Relaxed structures from a DFT study of F on O's site in HfSiO4 (I41/amd)

They can include metastable forms, forms that only their symmetry keeps from distorting, and reference structures, such as a clean host or a free molecule. Many lattices were held, and may come from another functional. Learned potentials proposed many of the starting structures, and made any amorphous part.

A supercell with the defect (1 F, 16 Hf, 63 O and 16 Si atoms, charge +1), relaxed in r2SCAN:
96
Lattice="-6.5812 -6.5812 -5.9708 -6.5812 6.5812 5.9708 -6.5812 6.5812 -5.9708" pbc="T T T"
O -13.166 0.433 -10.78
Si -13.177 1.648 -9.702
O -11.966 1.642 -8.62
O -14.417 1.676 -8.644
Hf -9.873 1.638 -8.218
O -16.454 3.707 -7.872
O -9.872 -2.871 -7.786
O -9.872 -0.435 -7.797
O -9.873 3.718 -7.789
O -13.162 3.721 -7.134
Si -9.872 -1.648 -6.721
Hf -13.152 1.65 -6.714
Si -16.454 4.9 -6.747
Si -9.873 4.935 -6.716
O -11.086 1.652 -6.307
O -8.659 1.652 -6.306
O -17.664 4.902 -5.663
O -15.243 4.902 -5.663
O -11.076 -1.643 -5.624
O -8.669 -1.642 -5.624
O -11.083 4.957 -5.632
O -8.662 4.957 -5.632
Hf -6.577 -1.644 -5.226
Si -9.873 1.682 -5.237
Hf -13.168 4.937 -5.228
Hf -6.577 4.938 -5.228
O -6.596 -3.721 -4.813
O -13.152 0.432 -4.81
O -6.593 0.432 -4.81
O -13.157 2.859 -4.813
O -6.588 2.859 -4.813
O -13.16 7.014 -4.809
O -16.454 7.001 -4.151
O -9.874 0.472 -4.143
O -9.873 2.879 -4.148
O -9.873 7.054 -4.097
Hf -9.873 -1.514 -3.74
Si -13.159 1.647 -3.732
Si -6.586 1.647 -3.733
Hf -16.454 4.932 -3.742
Hf -9.872 4.923 -3.727
Si -13.15 8.229 -3.732
O -7.809 -1.648 -3.319
O -5.374 -1.644 -3.318
O -14.379 4.936 -3.325
O -11.944 4.941 -3.313
O -7.8 4.941 -3.313
O -5.366 4.936 -3.325
O -14.374 1.646 -2.655
O -11.942 1.65 -2.654
O -7.804 1.649 -2.655
O -5.372 1.646 -2.655
O -11.911 8.257 -2.672
O -14.361 8.223 -2.649
Hf -3.291 1.643 -2.267
Si -6.588 -1.645 -2.24
Hf -9.873 1.662 -2.223
Si -13.165 4.939 -2.242
Si -6.579 4.939 -2.242
Hf -9.873 8.166 -2.136
O -9.872 -0.434 -1.831
O -3.291 -0.429 -1.82
O -9.872 3.716 -1.823
O -9.872 6.13 -1.798
O -6.593 -0.429 -1.163
O -13.172 3.725 -1.161
O -6.574 3.725 -1.161
O -13.157 6.156 -1.164
O -6.587 6.155 -1.163
O -13.164 10.303 -1.163
Hf -13.142 1.646 -0.751
Hf -6.603 1.646 -0.751
Si -9.872 4.909 -0.726
Hf -13.175 8.232 -0.743
O -11.083 1.647 -0.33
O -8.662 1.647 -0.33
O -4.517 1.621 -0.334
O -2.065 1.622 -0.333
O -11.083 8.213 -0.317
O -8.662 8.213 -0.317
O -11.087 4.918 0.343
O -8.658 4.918 0.343
Si -3.292 1.517 0.673
Hf -6.587 4.937 0.745
Si -9.873 1.639 0.752
Si -9.873 8.215 0.768
O -6.567 2.86 1.158
F -3.292 2.867 1.665
O -9.873 2.847 1.835
O -9.873 7 1.833
O -9.873 9.432 1.832
Hf -9.872 4.922 2.252
O -7.789 4.937 2.653
O -5.355 4.933 2.651
Si -6.575 4.936 3.73
O -6.57 6.152 4.807

A supercell with the defect (1 F, 16 Hf, 63 O and 16 Si atoms, charge +1), relaxed in HSE06:
96
Lattice="-6.5812 -6.5812 -5.9708 -6.5812 6.5812 5.9708 -6.5812 6.5812 -5.9708" pbc="T T T"
O -13.166 0.434 -10.782
Si -13.178 1.646 -9.702
O -11.969 1.641 -8.618
O -14.413 1.671 -8.639
Hf -9.873 1.638 -8.219
O -16.454 3.709 -7.873
O -9.873 -2.868 -7.787
O -9.872 -0.437 -7.8
O -9.873 3.72 -7.792
O -13.163 3.724 -7.132
Si -9.873 -1.646 -6.721
Hf -13.151 1.65 -6.714
Si -16.454 4.901 -6.747
Si -9.873 4.934 -6.717
O -11.083 1.654 -6.309
O -8.662 1.654 -6.309
O -17.661 4.904 -5.66
O -15.246 4.904 -5.66
O -11.074 -1.637 -5.623
O -8.672 -1.638 -5.622
O -11.08 4.955 -5.631
O -8.665 4.955 -5.631
Hf -6.577 -1.644 -5.226
Si -9.873 1.683 -5.237
Hf -13.168 4.937 -5.228
Hf -6.577 4.937 -5.228
O -6.599 -3.725 -4.814
O -13.152 0.435 -4.813
O -6.593 0.435 -4.813
O -13.157 2.856 -4.816
O -6.589 2.856 -4.816
O -13.16 7.016 -4.811
O -9.873 0.477 -4.141
O -9.873 2.878 -4.147
O -16.454 7.004 -4.149
O -9.873 7.055 -4.097
Hf -9.873 -1.505 -3.739
Si -13.158 1.647 -3.733
Si -6.587 1.647 -3.733
Hf -16.454 4.933 -3.742
Hf -9.873 4.922 -3.728
Si -13.148 8.228 -3.731
O -7.807 -1.645 -3.321
O -5.378 -1.645 -3.32
O -14.376 4.936 -3.327
O -11.947 4.94 -3.315
O -7.798 4.94 -3.315
O -5.369 4.936 -3.326
O -14.371 1.646 -2.654
O -11.944 1.649 -2.652
O -7.802 1.649 -2.652
O -5.375 1.646 -2.654
O -11.913 8.253 -2.668
O -14.358 8.222 -2.647
Hf -3.291 1.642 -2.268
Si -6.589 -1.645 -2.24
Hf -9.873 1.665 -2.221
Si -13.165 4.939 -2.242
Si -6.58 4.939 -2.242
Hf -9.873 8.162 -2.129
O -9.872 -0.435 -1.832
O -3.291 -0.434 -1.824
O -9.873 3.719 -1.824
O -9.873 6.128 -1.799
O -6.595 -0.432 -1.161
O -13.171 3.727 -1.159
O -6.575 3.728 -1.159
O -13.157 6.153 -1.162
O -6.589 6.153 -1.162
O -13.163 10.305 -1.161
Hf -13.142 1.645 -0.752
Hf -6.603 1.645 -0.752
Si -9.873 4.91 -0.725
Hf -13.176 8.231 -0.743
O -11.08 1.649 -0.332
O -8.665 1.649 -0.332
O -4.515 1.616 -0.339
O -2.068 1.616 -0.339
O -11.08 8.213 -0.317
O -8.666 8.213 -0.317
O -11.085 4.918 0.346
O -8.661 4.918 0.346
Si -3.291 1.515 0.67
Hf -6.587 4.937 0.745
Si -9.873 1.639 0.752
Si -9.873 8.216 0.77
O -6.565 2.856 1.157
F -3.29 2.864 1.655
O -9.873 2.845 1.838
O -9.873 7.003 1.837
O -9.873 9.43 1.835
Hf -9.873 4.922 2.253
O -5.357 4.936 2.65
O -7.786 4.936 2.651
Si -6.575 4.936 3.73
O -6.569 6.149 4.809

A supercell with the defect (1 F, 16 Hf, 63 O and 16 Si atoms, charge +1), relaxed in PBEsol:
96
Lattice="-6.5812 -6.5812 -5.9708 -6.5812 6.5812 5.9708 -6.5812 6.5812 -5.9708" pbc="T T T"
O -13.166 0.43 -10.79
Si -13.176 1.646 -9.702
O -11.962 1.64 -8.611
O -14.416 1.674 -8.632
Hf -9.873 1.639 -8.218
O -16.453 3.706 -7.882
O -9.873 -2.872 -7.797
O -9.873 -0.431 -7.809
O -9.873 3.716 -7.798
O -13.162 3.719 -7.125
Si -9.873 -1.646 -6.723
Hf -13.153 1.65 -6.714
Si -16.454 4.901 -6.747
Si -9.873 4.936 -6.716
O -11.088 1.652 -6.316
O -8.657 1.652 -6.316
O -17.667 4.903 -5.653
O -15.241 4.903 -5.653
O -11.079 -1.639 -5.617
O -8.667 -1.64 -5.617
O -11.086 4.958 -5.622
O -8.66 4.958 -5.622
Hf -6.578 -1.644 -5.226
Si -9.873 1.683 -5.237
Hf -13.168 4.937 -5.228
Hf -6.577 4.937 -5.228
O -6.596 -3.72 -4.822
O -13.152 0.43 -4.82
O -6.593 0.429 -4.82
O -13.156 2.861 -4.823
O -6.589 2.861 -4.823
O -13.16 7.011 -4.819
O -9.872 0.472 -4.133
O -9.873 2.881 -4.138
O -16.454 7 -4.142
O -9.872 7.051 -4.085
Hf -9.873 -1.514 -3.743
Si -13.159 1.647 -3.733
Si -6.586 1.647 -3.733
Hf -16.454 4.933 -3.743
Hf -9.873 4.924 -3.726
Si -13.151 8.228 -3.731
O -7.812 -1.65 -3.33
O -5.373 -1.643 -3.327
O -14.381 4.936 -3.335
O -11.943 4.941 -3.323
O -7.803 4.941 -3.323
O -5.364 4.936 -3.335
O -11.91 8.256 -2.661
O -14.376 1.645 -2.646
O -11.939 1.649 -2.645
O -7.806 1.649 -2.645
O -5.369 1.646 -2.646
O -14.364 8.221 -2.64
Hf -3.292 1.643 -2.266
Si -6.589 -1.645 -2.24
Hf -9.873 1.662 -2.224
Si -13.166 4.939 -2.242
Si -6.579 4.939 -2.242
Hf -9.872 8.168 -2.136
O -9.873 -0.43 -1.839
O -3.292 -0.426 -1.829
O -9.873 3.715 -1.833
O -9.873 6.133 -1.806
O -6.596 -0.427 -1.154
O -13.173 3.722 -1.152
O -6.573 3.722 -1.151
O -13.157 6.157 -1.154
O -6.59 6.158 -1.155
O -13.165 10.3 -1.154
Hf -13.142 1.645 -0.751
Hf -6.603 1.646 -0.751
Si -9.873 4.909 -0.726
Hf -13.174 8.231 -0.744
O -11.085 1.65 -0.339
O -8.66 1.65 -0.339
O -4.52 1.623 -0.344
O -2.062 1.622 -0.344
O -11.086 8.214 -0.325
O -8.659 8.214 -0.325
O -11.09 4.917 0.353
O -8.656 4.917 0.353
Si -3.291 1.513 0.672
Hf -6.587 4.937 0.745
Si -9.873 1.64 0.752
Si -9.873 8.215 0.769
O -6.568 2.862 1.149
F -3.29 2.869 1.675
O -9.873 2.851 1.845
O -9.873 6.997 1.843
O -9.873 9.435 1.842
Hf -9.873 4.923 2.253
O -7.792 4.938 2.644
O -5.352 4.93 2.641
Si -6.575 4.936 3.73
O -6.569 6.154 4.817

A supercell with the defect (1 F, 16 Hf, 63 O and 16 Si atoms, charge +1), relaxed in RPBE:
96
Lattice="-6.5812 -6.5812 -5.9708 -6.5812 6.5812 5.9708 -6.5812 6.5812 -5.9708" pbc="T T T"
O -13.166 0.426 -10.779
Si -13.176 1.647 -9.702
O -11.958 1.64 -8.621
O -14.421 1.678 -8.644
Hf -9.873 1.638 -8.218
O -16.453 3.702 -7.874
O -9.873 -2.877 -7.785
O -9.873 -0.428 -7.798
O -9.873 3.712 -7.788
O -13.159 3.715 -7.134
Si -9.873 -1.647 -6.722
Hf -13.153 1.65 -6.715
Si -16.454 4.9 -6.747
Si -9.873 4.936 -6.716
O -11.092 1.651 -6.307
O -8.653 1.651 -6.306
O -17.67 4.9 -5.664
O -15.238 4.9 -5.663
O -11.082 -1.64 -5.626
O -8.663 -1.641 -5.626
O -11.089 4.96 -5.632
O -8.656 4.96 -5.632
Hf -6.578 -1.644 -5.226
Si -9.873 1.683 -5.238
Hf -13.168 4.937 -5.228
Hf -6.577 4.937 -5.228
O -6.596 -3.716 -4.813
O -13.151 0.426 -4.81
O -6.594 0.426 -4.809
O -13.156 2.865 -4.812
O -6.589 2.865 -4.812
O -13.16 7.008 -4.809
O -16.454 6.995 -4.153
O -9.873 0.469 -4.144
O -9.873 2.885 -4.149
O -9.872 7.046 -4.093
Hf -9.873 -1.515 -3.741
Si -13.159 1.647 -3.733
Si -6.586 1.647 -3.733
Hf -16.454 4.932 -3.743
Hf -9.873 4.924 -3.726
Si -13.15 8.229 -3.731
O -7.815 -1.655 -3.319
O -5.369 -1.643 -3.317
O -14.385 4.937 -3.324
O -11.939 4.941 -3.313
O -7.806 4.941 -3.313
O -5.36 4.937 -3.324
O -14.38 1.645 -2.656
O -11.936 1.649 -2.655
O -7.81 1.65 -2.655
O -5.366 1.645 -2.656
O -14.368 8.221 -2.651
O -11.905 8.26 -2.673
Hf -3.291 1.643 -2.266
Si -6.589 -1.646 -2.241
Hf -9.873 1.662 -2.224
Si -13.166 4.939 -2.242
Si -6.579 4.939 -2.242
Hf -9.872 8.168 -2.136
O -9.873 -0.427 -1.828
O -3.292 -0.423 -1.82
O -9.872 3.711 -1.823
O -9.873 6.136 -1.795
O -6.597 -0.424 -1.165
O -13.174 3.719 -1.163
O -6.571 3.719 -1.162
O -13.155 6.162 -1.165
O -6.591 6.162 -1.165
O -13.167 10.296 -1.163
Hf -13.142 1.646 -0.752
Hf -6.604 1.646 -0.751
Si -9.873 4.908 -0.725
Hf -13.174 8.231 -0.744
O -11.088 1.649 -0.329
O -8.657 1.649 -0.329
O -4.524 1.622 -0.333
O -2.059 1.622 -0.333
O -11.09 8.216 -0.315
O -8.655 8.216 -0.315
O -11.093 4.916 0.343
O -8.652 4.916 0.343
Si -3.291 1.511 0.672
Hf -6.587 4.937 0.745
Si -9.873 1.64 0.752
Si -9.873 8.216 0.769
O -6.568 2.865 1.158
F -3.291 2.872 1.665
O -9.873 2.854 1.835
O -9.873 6.994 1.832
O -9.873 9.439 1.832
Hf -9.873 4.922 2.253
O -7.795 4.939 2.654
O -5.349 4.927 2.652
Si -6.575 4.935 3.73
O -6.567 6.157 4.806
